Relaxed crystal structures

CsTaWO6 (Imma), relaxed in PBE:
{"group": "Imma", "cell": {"a": 7.444, "b": 7.375, "c": 10.498}, "sites": [["Cs", "4e", 0, 0.25, 0.6218], ["W", "4a", 0, 0, 0], ["Ta", "4c", 0.25, 0.25, 0.25], ["O", "4e", 0, 0.25, 0.9429], ["O", "4e", 0, 0.25, 0.3128], ["O", "16j", 0.181, 0.0612, 0.1224]]}

Cs2MgSiO4 (F-43m), relaxed in PBE:
{"group": "F-43m", "cell": {"a": 8.311}, "sites": [["Si", "4a", 0, 0, 0], ["Mg", "4c", 0.25, 0.25, 0.25], ["Cs", "4b", 0.5, 0.5, 0.5], ["Cs", "4d", 0.75, 0.75, 0.75], ["O", "16e", 0.1147, 0.1147, 0.1147]]}

CsOH (Cmc21), relaxed in PBE:
{"group": "Cmc2_1", "cell": {"a": 4.45, "b": 11.778, "c": 4.548}, "sites": [["Cs", "4a", 0, 0.3611, 0.25], ["O", "4a", 0, 0.1013, 0.2052], ["H", "4a", 0, 0.0402, 0.3507]]}
